Relaxed point defects in YSc3S8Ag4 (P3m1)

Each is one defect in a periodic cell, named by the atoms that it adds and removes. Nearby atoms may have rearranged, and its site needn't be the most stable one. Unless it was free, the lattice is the bulk crystal's, which may come from another functional.

One S vacancy (Ag12S23Sc9Y3, charge +2), relaxed in r2SCAN:
47
Lattice="7.6958 0 -6.7108 -3.8479 6.6647 -6.7108 3.8479 6.6647 6.7108" pbc="T T T"
Ag 3.848 8.048 -9.89
Ag 1.957 5.658 -9.731
Ag 5.723 5.666 -9.7
S 3.836 4.437 -8.297
S 1.88 7.868 -8.231
S 5.826 7.879 -8.232
Sc 5.801 3.385 -6.81
Sc -0.031 6.599 -6.812
Y 3.858 6.675 -6.715
Sc 1.691 9.855 -6.56
Sc 6.009 9.865 -6.568
S 3.854 9.064 -5.469
S 5.615 12.125 -5.468
S 7.666 2.34 -5.413
S 3.85 2.405 -5.421
S -1.838 5.468 -5.42
S 1.814 5.513 -5.422
S 5.896 5.509 -5.413
S -0.164 8.788 -5.418
S 7.858 8.783 -5.423
Ag 5.053 5.954 -3.176
Ag -0.081 2.138 -2.988
Ag 3.778 2.167 -3.027
Ag 2.035 5.534 -2.99
Ag 3.934 8.805 -3.022
Ag 0.096 8.862 -3.027
Ag 7.675 8.977 -3.03
Ag 1.807 12.207 -3.02
S 1.93 1.108 -1.583
S -0.004 4.438 -1.585
S 1.926 7.78 -1.586
S 3.841 11.108 -1.606
S 3.909 4.341 -1.519
S 5.877 7.762 -1.525
S 9.499 7.765 -1.517
S -0.069 11.023 -1.528
Sc 1.86 3.328 -0.095
Sc 0.031 6.612 -0.104
Sc 1.992 9.997 -0.103
Sc 5.736 10.05 -0.102
Y 3.86 6.649 -0.007
Y 11.532 6.659 -0.004
Sc 7.695 6.929 0.15
S 5.926 5.454 1.243
S 1.831 5.467 1.293
S 3.874 8.995 1.289
Ag 2.626 5.981 3.529

One S vacancy (Ag12S23Sc9Y3, charge -2), relaxed in r2SCAN:
47
Lattice="7.6958 0 -6.7108 -3.8479 6.6647 -6.7108 3.8479 6.6647 6.7108" pbc="T T T"
Ag 5.658 5.541 -9.595
Ag 2.047 5.605 -9.534
S 5.775 7.802 -8.326
S 1.944 7.754 -8.155
S 3.898 4.234 -8.139
Sc 0.08 6.622 -6.723
Y 3.931 6.569 -6.722
Sc 1.927 9.888 -6.702
Sc 5.826 9.911 -6.682
Y -3.799 6.604 -6.63
Sc 5.77 3.242 -6.5
S 7.759 8.749 -5.472
S 0.01 8.816 -5.394
S 3.756 2.044 -5.285
S 7.791 2.224 -5.283
S -1.773 5.415 -5.326
S 1.924 5.42 -5.314
S 3.905 8.868 -5.339
S 5.752 12.055 -5.261
Ag 6.264 5.703 -5.017
Ag 4.166 4.286 -4.018
Ag 6.672 3.462 -3.385
Ag 8.648 5.71 -3.165
Ag 7.681 8.517 -3.061
Ag -0.041 8.916 -2.978
Ag 4.158 8.931 -2.927
Ag 1.725 12.328 -2.914
Ag 1.829 5.477 -2.841
S 2.013 7.817 -1.65
S -0.049 4.303 -1.516
S 5.869 7.692 -1.452
S 2.049 1.065 -1.446
S 3.833 4.297 -1.437
S 9.602 7.731 -1.418
S 0.036 11.014 -1.443
S 3.894 11.057 -1.432
S 7.752 4.37 -1.291
Sc 0.061 6.674 -0.429
Sc 1.911 3.269 -0.039
Y 3.864 6.561 0.006
Sc 1.97 9.941 -0.014
Sc 5.812 9.851 0.041
Sc 7.74 6.589 0.098
S 1.754 5.505 1.273
S 5.846 5.388 1.4
S 3.853 8.878 1.374
Ag 3.943 8.506 3.79

One S vacancy (Ag12S23Sc9Y3, charge -1, atomic moments summing to 0.6 μB), relaxed in r2SCAN:
47
Lattice="7.6958 0 -6.7108 -3.8479 6.6647 -6.7108 3.8479 6.6647 6.7108" pbc="T T T"
Ag 5.656 5.551 -9.607
Ag 2.012 5.601 -9.546
S 5.797 7.772 -8.281
S 1.929 7.76 -8.17
S 3.896 4.254 -8.146
Sc 0.067 6.629 -6.728
Y 3.89 6.597 -6.745
Sc 1.923 9.887 -6.682
Sc 5.824 9.913 -6.688
Sc 5.764 3.187 -6.599
S 7.756 8.744 -5.464
S -0.006 8.821 -5.39
S 3.808 2.071 -5.296
S 7.755 2.226 -5.307
S -1.765 5.416 -5.327
S 1.92 5.429 -5.314
S 3.904 8.868 -5.34
S 5.741 12.052 -5.273
Ag 6.267 5.726 -4.893
Ag 4.152 4.287 -4.035
Ag 6.704 3.393 -3.372
Ag 8.701 5.706 -3.156
Ag 7.673 8.53 -3.056
Ag -0.048 8.897 -2.973
Ag 0.093 1.882 -2.915
Ag 4.158 8.937 -2.925
Ag 1.716 12.324 -2.909
Ag 1.819 5.483 -2.839
S 2.006 7.808 -1.646
S -0.064 4.331 -1.489
S 3.85 4.29 -1.466
S 2.035 1.071 -1.449
S 5.878 7.702 -1.442
S 9.601 7.71 -1.438
S 0.033 11.002 -1.449
S 3.894 11.052 -1.429
S 7.731 4.37 -1.31
Sc 0.107 6.688 -0.382
Sc 1.922 3.259 -0.049
Y 3.881 6.566 -0.005
Sc 5.805 9.869 0.04
Sc 1.979 9.954 -0.008
Sc 7.734 6.576 0.105
Y 0.051 13.244 0.076
S 1.773 5.491 1.269
S 5.849 5.394 1.403
S 3.86 8.879 1.374

One S vacancy (Ag12S23Sc9Y3, charge -3, atomic moments summing to 0.6 μB), relaxed in r2SCAN:
47
Lattice="7.6958 0 -6.7108 -3.8479 6.6647 -6.7108 3.8479 6.6647 6.7108" pbc="T T T"
Ag 5.658 5.523 -9.6
Ag 2.059 5.596 -9.563
S 5.8 7.766 -8.292
S 1.967 7.733 -8.158
S 3.885 4.216 -8.148
Y 3.949 6.521 -6.685
Y -3.797 6.629 -6.653
Sc 0.09 6.623 -6.734
Sc 1.97 9.873 -6.715
Sc 5.832 9.918 -6.71
Sc 5.752 3.254 -6.453
S 7.777 8.833 -5.484
S 0.04 8.808 -5.391
S 3.735 1.993 -5.277
S 7.804 2.221 -5.268
S -1.778 5.43 -5.338
S 1.89 5.42 -5.296
S 3.929 8.851 -5.336
S 5.758 12.069 -5.293
Ag 6.228 5.735 -4.941
Ag 4.138 4.258 -4.041
Ag 6.645 3.433 -3.385
Ag 8.511 5.78 -3.211
Ag 7.601 8.464 -3.095
Ag -0.061 8.901 -2.974
Ag 0.1 1.893 -2.911
Ag 4.153 8.948 -2.928
Ag 1.83 5.46 -2.814
S 2.003 7.811 -1.63
S 2.064 1.077 -1.458
S -0.052 4.319 -1.47
S 3.848 4.285 -1.453
S 0.05 11.034 -1.481
S 5.846 7.704 -1.439
S 9.614 7.768 -1.42
S 3.911 11.065 -1.438
S 7.762 4.338 -1.309
Sc 0.078 6.666 -0.308
Sc 1.936 3.279 -0.015
Y 3.871 6.549 -0.001
Sc 7.754 6.593 0.031
Sc 1.969 9.951 -0.043
Sc 5.811 9.845 0.058
S 1.85 5.459 1.297
S 5.872 5.383 1.373
S 3.842 8.878 1.375
Ag 5.536 5.718 3.752

One Ag vacancy (Ag11S24Sc9Y3, charge -1), relaxed in r2SCAN:
47
Lattice="7.6958 0 -6.7108 -3.8479 6.6647 -6.7108 3.8479 6.6647 6.7108" pbc="T T T"
Ag 1.938 5.564 -9.681
Ag 5.747 5.573 -9.677
Ag 3.817 8.956 -9.68
S 3.85 4.371 -8.286
S 1.873 7.789 -8.27
S 5.809 7.808 -8.288
Sc 0.016 6.641 -6.767
Sc 5.724 10.017 -6.785
Sc 5.802 3.387 -6.736
Y 3.866 6.645 -6.736
Sc 7.655 6.627 -6.743
S 3.859 2.213 -5.486
S 0.01 8.871 -5.483
S 7.681 8.885 -5.497
S 7.717 2.319 -5.411
S -1.843 5.495 -5.413
S 1.839 5.485 -5.414
S 5.848 5.507 -5.393
S 3.839 8.979 -5.408
S 5.683 12.172 -5.41
Ag 3.876 2.318 -3.074
Ag 7.615 8.826 -3.083
Ag 0.008 8.903 -3.069
Ag 0.013 2.182 -2.969
Ag 2.042 5.551 -2.981
Ag 9.546 5.564 -2.966
Ag 3.916 8.814 -2.973
Ag 1.885 12.243 -2.969
S 1.993 1.137 -1.562
S 1.863 7.802 -1.564
S 9.57 7.819 -1.566
S -0.013 11.058 -1.562
S 0.013 4.446 -1.546
S 3.857 4.383 -1.535
S 7.675 4.452 -1.508
S 5.819 7.792 -1.536
S 3.836 11.095 -1.526
Sc 1.951 3.349 -0.072
Sc 5.782 3.344 -0.081
Y 3.849 6.657 -0.064
Sc 7.683 6.656 -0.086
Sc 1.918 9.984 -0.06
Sc 5.774 9.96 -0.072
S 1.847 5.498 1.302
S 5.858 5.499 1.309
S 3.842 8.977 1.303
Y 3.843 6.68 6.663

One Y vacancy (Ag12S24Sc9Y2, charge -3), loosely relaxed in r2SCAN:
47
Lattice="7.6958 0 -6.7108 -3.8479 6.6647 -6.7108 3.8479 6.6647 6.7108" pbc="T T T"
Ag 1.895 5.556 -9.665
Ag 5.739 5.56 -9.665
Ag 3.87 8.887 -9.665
S 3.825 4.36 -8.297
S 1.868 7.824 -8.294
S 5.852 7.798 -8.297
Y 3.855 6.66 -6.838
Sc 5.887 3.253 -6.719
Sc -0.115 6.601 -6.725
Sc 5.782 10.125 -6.736
S 3.852 2.239 -5.49
S 0.03 8.865 -5.493
S 7.67 8.867 -5.497
S 7.711 2.301 -5.38
S -1.838 5.488 -5.374
S 1.866 5.484 -5.438
S 5.863 5.517 -5.437
S 3.833 8.969 -5.439
S 5.697 12.174 -5.383
Ag 3.557 2.022 -3.121
Ag 8.005 8.75 -3.128
Ag -0.019 9.253 -3.131
Ag 1.986 5.578 -2.993
Ag 5.679 5.63 -3
Ag 3.832 8.829 -2.994
S 3.867 4.35 -1.606
S 1.837 7.795 -1.605
S 5.833 7.838 -1.606
S 1.966 1.115 -1.47
S 0.024 4.4 -1.526
S 7.711 4.485 -1.53
S 9.579 7.807 -1.478
S -0.009 11.067 -1.473
S 3.8 11.1 -1.519
Sc 5.794 3.335 -0.11
Sc 0.002 6.642 -0.11
Y 3.855 6.659 -0.136
Sc 5.758 10.002 -0.107
Sc 1.849 3.236 -0.008
Sc 7.821 6.635 -0.003
Sc 1.889 10.104 0
S 1.844 5.513 1.286
S 5.848 5.491 1.286
S 3.859 8.965 1.29
Ag 2.29 5.78 3.681
Ag 5.335 5.801 3.656
Ag 3.852 8.46 3.686

One Sc vacancy (Ag12S24Sc8Y3, charge -3), relaxed in r2SCAN:
47
Lattice="7.6958 0 -6.7108 -3.8479 6.6647 -6.7108 3.8479 6.6647 6.7108" pbc="T T T"
Ag 5.664 5.643 -9.753
Ag 2.004 5.615 -9.663
Ag 4.24 9.133 -9.675
S 3.858 4.367 -8.268
S 5.862 7.666 -8.316
S 1.892 7.845 -8.272
Sc 5.79 3.314 -6.79
Sc 0.018 6.659 -6.806
Y 3.895 6.762 -6.755
Sc 2.02 9.994 -6.712
Y 7.654 13.226 -6.713
S 3.837 2.245 -5.504
S 7.796 8.828 -5.457
S -0.019 8.871 -5.496
S 7.691 2.287 -5.4
S -1.803 5.466 -5.44
S 1.859 5.514 -5.445
S 5.845 5.489 -5.434
S 3.75 8.954 -5.36
S 5.661 12.263 -5.362
Ag 3.892 2.217 -3.088
Ag 7.763 8.839 -3.061
Ag -0.386 9.122 -3.111
Ag -0.01 2.211 -2.993
Ag 9.609 5.114 -2.955
Ag 1.944 5.584 -3.006
Ag 5.707 5.58 -3.013
Ag 1.837 12.286 -3.013
Ag 3.796 8.86 -2.943
S 3.785 4.379 -1.566
S 7.525 4.544 -1.564
S 1.837 7.785 -1.578
S 5.805 7.843 -1.575
S 9.603 7.764 -1.556
S 0.146 11.086 -1.602
S 1.976 1.149 -1.546
S -0.002 4.405 -1.528
S 3.881 11.132 -1.539
Sc 1.897 3.325 -0.072
Y 3.848 6.664 -0.094
Sc 1.867 9.941 -0.057
Sc 5.765 10.02 -0.11
Sc 7.763 6.602 -0.024
Sc -0.003 6.728 -0.016
S 1.869 5.488 1.307
S 5.835 5.542 1.287
S 3.886 8.962 1.275

One Sc vacancy (Ag12S24Sc8Y3, charge -2, atomic moments summing to 0.8 μB), loosely relaxed in r2SCAN:
47
Lattice="7.6958 0 -6.7108 -3.8479 6.6647 -6.7108 3.8479 6.6647 6.7108" pbc="T T T"
Ag 1.975 5.622 -9.652
Ag 5.681 5.628 -9.738
Ag 4.239 9.127 -9.671
S 3.856 4.371 -8.283
S 5.854 7.666 -8.311
S 1.884 7.852 -8.28
Sc 5.794 3.312 -6.795
Sc 0.023 6.663 -6.809
Y 3.878 6.76 -6.744
Sc 1.983 9.984 -6.704
Y 7.666 13.233 -6.728
S 3.839 2.257 -5.521
S 7.811 8.816 -5.458
S -0.037 8.865 -5.486
S 7.698 2.297 -5.397
S -1.794 5.461 -5.433
S 1.848 5.507 -5.442
S 5.86 5.486 -5.425
S 3.745 8.981 -5.353
S 5.648 12.274 -5.356
Ag 3.899 2.228 -3.101
Ag 7.777 8.862 -3.058
Ag -0.398 9.115 -3.101
Ag 0.002 2.216 -2.987
Ag 1.938 5.58 -3.004
Ag 5.714 5.59 -2.997
Ag 1.851 12.275 -3.008
Ag 9.614 5.114 -2.941
Ag 3.778 8.858 -2.94
S 1.986 1.14 -1.565
S 3.787 4.381 -1.584
S 7.527 4.532 -1.569
S 1.834 7.782 -1.582
S 5.801 7.843 -1.602
S 9.595 7.767 -1.572
S 0.145 11.066 -1.609
S -0.008 4.406 -1.533
S 3.883 11.124 -1.544
Sc 1.904 3.326 -0.086
Y 3.845 6.663 -0.081
Sc 1.892 9.942 -0.063
Sc 5.758 10.026 -0.1
Sc 7.759 6.629 -0.027
Sc 0.014 6.709 -0.023
S 1.859 5.474 1.324
S 5.85 5.532 1.288
S 3.89 8.97 1.282

One interstitial S atom (Ag12S25Sc9Y3, charge -2), relaxed in r2SCAN:
49
Lattice="7.6958 0 -6.7108 -3.8479 6.6647 -6.7108 3.8479 6.6647 6.7108" pbc="T T T"
Y 3.849 6.655 -12.833
S 3.867 6.661 -10.073
Ag 5.86 5.106 -9.701
Ag 1.501 5.72 -9.685
Ag 4.209 9.182 -9.689
S 3.782 4.05 -8.171
S 6.136 7.926 -8.153
S 1.616 8.011 -8.174
Y 3.847 6.657 -7.369
Sc 5.763 3.354 -6.764
Sc 0.026 6.649 -6.771
Sc 5.751 9.978 -6.752
Sc 1.943 3.29 -6.657
Sc 1.892 9.991 -6.655
Sc 7.713 6.691 -6.644
S 1.991 5.559 -5.549
S 5.72 5.596 -5.542
S 3.824 8.807 -5.543
S 3.856 2.153 -5.4
S 7.704 2.574 -5.434
S -1.616 5.351 -5.448
S -0.06 8.891 -5.41
S 7.741 8.924 -5.396
S 5.45 12.048 -5.431
Ag 2.311 5.838 -3.151
Ag 3.526 1.747 -3.069
Ag 5.371 5.753 -3.134
Ag 3.891 8.488 -3.125
Ag 8.382 8.924 -3.096
Ag -0.354 9.434 -3.101
Ag -0.134 2.327 -2.913
Ag 9.619 5.371 -2.899
Ag 2.131 12.342 -2.92
S 3.81 4.369 -1.568
S 1.871 7.824 -1.561
S 5.839 7.774 -1.558
S 7.578 4.449 -1.529
S 0.051 4.529 -1.522
S 3.888 10.998 -1.543
S 1.784 1.08 -1.353
S 9.704 7.675 -1.344
S 0.035 11.225 -1.348
Sc 1.913 3.375 -0.088
Sc 7.658 6.634 -0.089
Y 3.84 6.657 -0.079
Sc 1.959 9.972 -0.102
S 3.852 8.915 1.349
S 1.885 5.534 1.365
S 5.792 5.52 1.354

One interstitial S atom (Ag12S25Sc9Y3, charge -1, atomic moments summing to 0.8 μB), loosely relaxed in r2SCAN:
49
Lattice="7.6958 0 -6.7108 -3.8479 6.6647 -6.7108 3.8479 6.6647 6.7108" pbc="T T T"
Y 3.863 6.64 -12.866
S 3.841 6.571 -10.086
Ag 5.765 4.947 -9.716
Ag 1.343 5.79 -9.731
Ag 4.048 9.082 -9.622
S 3.861 4.067 -8.207
S 6.082 7.937 -8.217
S 1.672 8.02 -8.231
Y 3.86 6.648 -7.281
Sc 5.759 9.968 -6.751
Sc 5.782 3.365 -6.701
Sc 0.067 6.668 -6.749
S 2.003 5.546 -5.537
S 5.752 5.609 -5.525
S 3.828 8.827 -5.544
S 3.85 2.177 -5.411
S -1.592 5.365 -5.396
S -0.013 8.909 -5.42
S 7.746 8.924 -5.412
S 5.453 12.053 -5.437
S 7.724 2.531 -5.349
Ag 3.468 1.852 -3.063
Ag 5.403 5.728 -3.111
Ag 2.261 5.803 -3.12
Ag 3.873 8.511 -3.125
Ag 8.299 8.697 -3.097
Ag -0.273 9.46 -3.103
Ag -0.112 2.276 -2.927
Ag 9.668 5.48 -2.911
Ag 2.054 12.368 -2.922
S 3.814 4.363 -1.571
S 7.613 4.484 -1.569
S 1.865 7.835 -1.576
S 5.847 7.805 -1.587
S 0.056 4.5 -1.512
S 3.88 11.019 -1.524
S 1.813 1.088 -1.321
S 9.73 7.705 -1.315
S 0.048 11.227 -1.349
Y 3.852 6.667 -0.086
Sc 7.659 6.657 -0.089
Sc 1.973 9.969 -0.082
Sc 1.941 3.386 -0.044
Sc 5.771 3.361 0.014
Sc 0.017 6.708 0.008
Sc 5.791 9.964 0.006
S 5.811 5.533 1.343
S 1.87 5.556 1.349
S 3.879 8.934 1.336

One interstitial Ag atom (Ag13S24Sc9Y3, charge +1), relaxed in r2SCAN:
49
Lattice="7.6958 0 -6.7108 -3.8479 6.6647 -6.7108 3.8479 6.6647 6.7108" pbc="T T T"
Ag 2.6 5.905 -9.877
Ag 3.825 8.812 -9.688
Ag 5.647 5.562 -9.646
S 1.854 7.773 -8.263
S 5.825 7.795 -8.289
S 3.821 4.346 -8.243
Sc 5.791 9.986 -6.859
Sc 5.791 3.336 -6.77
Sc 1.897 3.346 -6.705
Sc 0.006 6.626 -6.71
Y 3.861 6.627 -6.747
S 3.863 2.184 -5.5
S 0.021 8.902 -5.505
S 7.664 8.884 -5.503
S 7.704 2.332 -5.407
S -1.842 5.504 -5.353
S 1.851 5.504 -5.352
S 5.879 5.483 -5.404
S 3.847 8.987 -5.449
S 5.687 12.158 -5.449
Ag 3.848 11.113 -3.815
Ag 3.823 8.136 -3.159
Ag 3.89 2.264 -3.091
Ag 7.732 8.847 -3.095
Ag -0.066 8.912 -3.096
Ag 9.702 5.579 -2.981
Ag 5.684 5.653 -2.985
Ag 0.054 2.151 -2.928
Ag 1.96 5.655 -2.928
S 3.84 4.384 -1.583
S 7.689 4.442 -1.56
S 9.573 7.805 -1.575
S 0.032 11.041 -1.558
S 2.019 1.133 -1.539
S -0.005 4.442 -1.537
S 1.855 7.845 -1.533
S 5.813 7.838 -1.55
S 3.845 11.104 -1.395
Sc 1.913 3.34 -0.068
Sc 5.752 3.316 -0.145
Sc 0.002 6.641 -0.062
Sc 7.696 6.682 -0.139
Y 0.029 0.012 -0.043
Y 3.821 6.667 -0.045
Sc 1.951 10.011 0.005
S 1.824 5.492 1.303
S 5.862 5.498 1.264
S 3.848 8.966 1.357
Ag 5.097 5.979 3.535

One interstitial Y atom (Ag12S24Sc9Y4, charge +3), loosely relaxed in r2SCAN:
49
Lattice="7.6958 0 -6.7108 -3.8479 6.6647 -6.7108 3.8479 6.6647 6.7108" pbc="T T T"
Y 3.853 6.658 -10.115
S 3.863 4.539 -8.268
S 2.008 7.707 -8.272
S 5.681 7.738 -8.276
Sc 5.754 3.32 -6.772
Sc 0.008 6.682 -6.776
Sc 5.79 9.977 -6.78
Y 3.855 6.661 -6.472
S 3.834 2.265 -5.47
S 7.664 8.84 -5.476
S 0.054 8.868 -5.473
S 7.7 2.128 -5.282
S 5.915 5.449 -5.333
S 1.772 5.481 -5.334
S -1.998 5.597 -5.282
S 3.867 9.051 -5.335
S 5.855 12.251 -5.277
Ag 7.73 4.177 -3.796
Ag -0.233 4.551 -3.799
Ag 4.049 11.265 -3.798
Ag 4.139 2.171 -3.067
Ag -0.17 8.696 -3.062
Ag 7.546 9.171 -3.076
Ag 2.327 5.786 -2.979
Ag 5.374 5.791 -2.978
Ag 3.849 8.441 -2.971
S 2.05 1.171 -1.587
S 9.497 7.851 -1.588
S -0.006 10.969 -1.591
S 3.842 4.328 -1.515
S 1.833 7.832 -1.507
S 5.872 7.824 -1.508
S 0.004 4.385 -1.382
S 7.736 4.478 -1.382
S 3.795 11.123 -1.381
Sc 5.794 3.3 -0.113
Sc -0.031 6.653 -0.115
Sc 5.786 10.026 -0.108
Sc 1.93 3.288 0.011
Y 3.85 6.66 -0.019
Sc 7.736 6.684 0.015
Sc 1.893 10.013 0.016
S 1.825 5.484 1.307
S 5.88 5.49 1.305
S 3.849 9.002 1.312
Ag 2.315 5.797 3.67
Ag 5.36 5.79 3.663
Ag 3.853 8.439 3.682
Y 3.845 6.662 6.442

One interstitial Sc atom (Ag12S24Sc10Y3, charge +3), loosely relaxed in r2SCAN:
49
Lattice="7.6958 0 -6.7108 -3.8479 6.6647 -6.7108 3.8479 6.6647 6.7108" pbc="T T T"
Sc 3.919 6.663 -10.07
S 3.841 4.567 -8.381
S 2.035 7.671 -8.396
S 5.637 7.689 -8.384
Sc 5.735 3.302 -6.808
Sc 5.726 9.948 -6.773
Sc -0.053 6.613 -6.717
Y 3.838 6.659 -6.537
S 3.805 2.263 -5.514
S 0.061 8.819 -5.479
S 7.607 8.775 -5.493
S 1.779 5.45 -5.372
S 5.878 5.424 -5.379
S 3.835 9.028 -5.363
S 5.827 12.189 -5.274
S 7.677 2.069 -5.207
S -2.045 5.575 -5.194
Ag 7.752 4.186 -3.826
Ag -0.202 4.507 -3.814
Ag 4.575 12.546 -3.197
Ag 4.054 2.204 -3.097
Ag -0.134 8.699 -3.056
Ag 7.569 9.11 -3.081
Ag 2.353 5.809 -3.018
Ag 5.357 5.774 -3.014
Ag 3.827 8.596 -2.971
S 9.505 7.821 -1.594
S -0.045 10.955 -1.555
S 2.034 1.121 -1.55
S 3.82 4.305 -1.522
S 1.821 7.805 -1.512
S 5.847 7.799 -1.546
S 0.012 4.325 -1.387
S 7.711 4.47 -1.413
S 3.708 11.062 -1.406
Sc -0.05 6.609 -0.158
Sc 5.76 10.002 -0.172
Sc 5.805 3.321 -0.09
Sc 1.924 3.243 0.046
Y 3.855 6.628 -0.032
Sc 7.711 6.655 0
Sc 1.821 9.969 0.046
S 1.808 5.466 1.291
S 5.881 5.469 1.309
S 3.833 8.982 1.288
Ag 2.38 5.787 3.636
Ag 5.469 5.665 3.69
Ag 3.903 8.37 3.651
Y 3.814 6.638 6.499

One interstitial Sc atom (Ag12S24Sc10Y3, charge +2, atomic moments summing to 0.7 μB), relaxed in r2SCAN:
49
Lattice="7.6958 0 -6.7108 -3.8479 6.6647 -6.7108 3.8479 6.6647 6.7108" pbc="T T T"
Sc 3.892 6.645 -10.115
S 3.84 4.497 -8.362
S 1.956 7.697 -8.352
S 5.684 7.73 -8.37
Sc 5.728 3.308 -6.805
Sc 5.726 9.926 -6.782
Sc -0.033 6.623 -6.721
Y 3.845 6.654 -6.676
S 3.811 2.235 -5.502
S 0.032 8.832 -5.466
S 7.627 8.793 -5.482
S 1.817 5.461 -5.386
S 5.854 5.453 -5.391
S 3.828 8.985 -5.38
S 5.789 12.164 -5.286
S 7.658 2.121 -5.224
S -1.996 5.557 -5.212
Ag 7.727 4.235 -3.835
Ag -0.15 4.49 -3.825
Ag 4.574 12.549 -3.194
Ag 4.013 2.211 -3.09
Ag 7.589 9.062 -3.072
Ag 2.355 5.839 -3.03
Ag 5.334 5.769 -3.023
Ag 3.845 8.599 -2.981
Ag -0.102 8.729 -3.049
S 9.514 7.8 -1.573
S 2.016 1.128 -1.531
S 3.802 4.317 -1.513
S 1.84 7.817 -1.504
S 5.843 7.78 -1.535
S -0.028 10.968 -1.535
S 0.002 4.345 -1.394
S 7.697 4.449 -1.417
S 3.727 11.054 -1.407
Sc -0.073 6.642 -0.171
Sc 5.792 10.003 -0.169
Sc 5.79 3.289 -0.088
Y 3.852 6.626 -0.025
Sc 7.718 6.629 0
Sc 1.893 3.253 0.053
Sc 1.842 9.997 0.061
S 1.799 5.487 1.295
S 5.871 5.454 1.314
S 3.855 8.973 1.291
Ag 2.397 5.773 3.641
Ag 5.471 5.677 3.695
Ag 3.895 8.345 3.651
Y 3.819 6.638 6.578

S in place of one Ag atom (Ag11S25Sc9Y3, charge +3), loosely relaxed in r2SCAN:
48
Lattice="7.6958 0 -6.7108 -3.8479 6.6647 -6.7108 3.8479 6.6647 6.7108" pbc="T T T"
Y 3.862 6.819 -13.142
Ag 1.976 5.646 -9.653
Ag 5.493 5.844 -9.656
Ag 3.783 8.575 -9.651
S 3.835 4.351 -8.277
S 1.755 7.788 -8.197
S 5.779 7.881 -8.146
Sc 5.766 3.403 -6.749
Sc -0.003 6.459 -6.718
Y 3.789 6.632 -6.701
Sc 7.647 6.718 -6.75
Sc 5.586 9.886 -6.521
S 3.918 2.183 -5.482
S 7.689 8.949 -5.456
S -0.011 9.022 -5.466
S 5.846 5.523 -5.379
S 5.684 12.119 -5.382
S 7.723 2.501 -5.314
S -1.849 5.413 -5.329
S 1.81 5.416 -5.34
S 3.67 8.972 -5.322
S 0.004 9.227 -3.43
Ag 3.531 1.997 -3.116
Ag 9.321 5.783 -3.09
Ag 2.356 12.32 -3.083
Ag 7.902 8.748 -3.033
Ag 0.204 2.308 -2.881
Ag 5.741 5.528 -2.933
Ag 1.963 5.684 -2.903
Ag 3.808 8.588 -2.926
S 0.039 11.074 -2.818
S 3.826 4.311 -1.646
S -0.076 4.519 -1.583
S 5.896 7.802 -1.624
S 7.812 4.389 -1.548
S 9.723 7.743 -1.508
S 1.852 7.876 -1.46
S 1.955 1.057 -1.392
S 3.799 11.03 -1.447
Sc 5.853 3.413 -0.232
Sc 1.779 3.477 -0.211
Y 3.897 6.621 -0.127
Sc 7.752 6.658 -0.125
Sc 5.852 9.934 -0.031
Sc 2.123 9.843 0.198
S 1.835 5.524 1.223
S 5.918 5.489 1.215
S 3.992 8.849 1.397

S in place of one Ag atom (Ag11S25Sc9Y3, charge +1), loosely relaxed in r2SCAN:
48
Lattice="7.6958 0 -6.7108 -3.8479 6.6647 -6.7108 3.8479 6.6647 6.7108" pbc="T T T"
Ag 5.484 5.715 -9.751
Ag 1.965 5.532 -9.652
Ag 3.899 8.933 -9.599
S 1.907 7.797 -8.291
S 3.857 4.358 -8.238
S 5.886 7.757 -8.236
Sc 5.67 3.134 -6.829
Sc 0.026 6.691 -6.796
Sc 5.791 9.988 -6.753
Sc 1.895 3.359 -6.675
Y 3.854 6.644 -6.729
S 0.014 9.001 -5.621
S 7.727 8.837 -5.46
S 3.839 2.173 -5.414
S -1.791 5.501 -5.416
S 1.838 5.554 -5.375
S 3.879 8.979 -5.403
S 5.73 12.129 -5.372
S 7.593 2.188 -5.335
S 5.858 5.288 -5.348
S 5.322 5.992 -3.423
Ag 0.005 8.849 -3.186
Ag 3.811 2.307 -2.982
Ag 9.676 5.359 -3.041
Ag 1.439 5.67 -2.988
Ag 7.744 8.872 -3.05
Ag -0.105 2.255 -2.933
Ag 3.987 8.86 -2.942
Ag 1.909 12.263 -2.946
S 4.307 4.665 -2.131
S 1.96 1.207 -1.565
S 9.555 7.7 -1.577
S 1.911 7.79 -1.579
S 0.046 10.976 -1.589
S 7.8 4.445 -1.487
S 3.851 11.115 -1.502
S -0.073 4.411 -1.407
S 5.902 7.923 -1.39
Sc 5.931 3.345 -0.133
Sc 0.12 6.69 -0.078
Y 3.933 6.687 -0.067
Y 0.009 13.229 -0.08
Sc 7.706 6.601 0.019
Sc 1.953 9.997 -0.042
Sc 1.692 3.221 0.094
S 1.913 5.458 1.236
S 5.852 5.436 1.315
S 3.832 8.96 1.343

S in place of one Ag atom (Ag11S25Sc9Y3, charge +2, atomic moments summing to 0.7 μB), loosely relaxed in r2SCAN:
48
Lattice="7.6958 0 -6.7108 -3.8479 6.6647 -6.7108 3.8479 6.6647 6.7108" pbc="T T T"
Ag 5.429 5.739 -9.774
Ag 2.003 5.536 -9.656
Ag 3.945 8.896 -9.603
S 1.919 7.809 -8.279
S 3.873 4.361 -8.22
S 5.899 7.751 -8.233
Sc 5.667 3.08 -6.835
Sc 0.018 6.702 -6.789
Y 3.857 6.658 -6.773
Sc 5.81 9.989 -6.762
Sc 1.898 3.362 -6.674
Sc 2.138 9.959 -6.742
S 0.018 9.005 -5.608
S 7.736 8.858 -5.451
S 3.823 2.156 -5.42
S -1.793 5.503 -5.426
S 1.86 5.571 -5.382
S 3.929 8.933 -5.362
S 5.74 12.125 -5.38
S 7.563 2.171 -5.326
S 5.882 5.284 -5.311
S 5.202 6.005 -3.502
Ag 0.019 8.83 -3.173
Ag 3.853 2.272 -2.981
Ag 9.66 5.304 -3.025
Ag 1.281 5.714 -3.03
Ag 7.733 8.861 -3.035
Ag -0.097 2.258 -2.922
Ag 4.002 8.917 -2.91
Ag 1.918 12.275 -2.944
S 4.301 4.704 -2.239
S 1.971 1.232 -1.573
S 9.558 7.681 -1.595
S 1.937 7.785 -1.595
S 0.049 10.982 -1.588
S 7.762 4.432 -1.49
S 3.858 11.139 -1.514
S -0.093 4.42 -1.374
S 5.887 7.904 -1.416
Sc 0.16 6.729 -0.095
Y 0.023 13.24 -0.086
Sc 7.717 6.584 0.007
Y 3.92 6.717 -0.023
Sc 1.968 9.998 -0.046
Sc 1.667 3.206 0.127
S 5.849 5.435 1.308
S 1.904 5.46 1.25
S 3.841 8.974 1.352
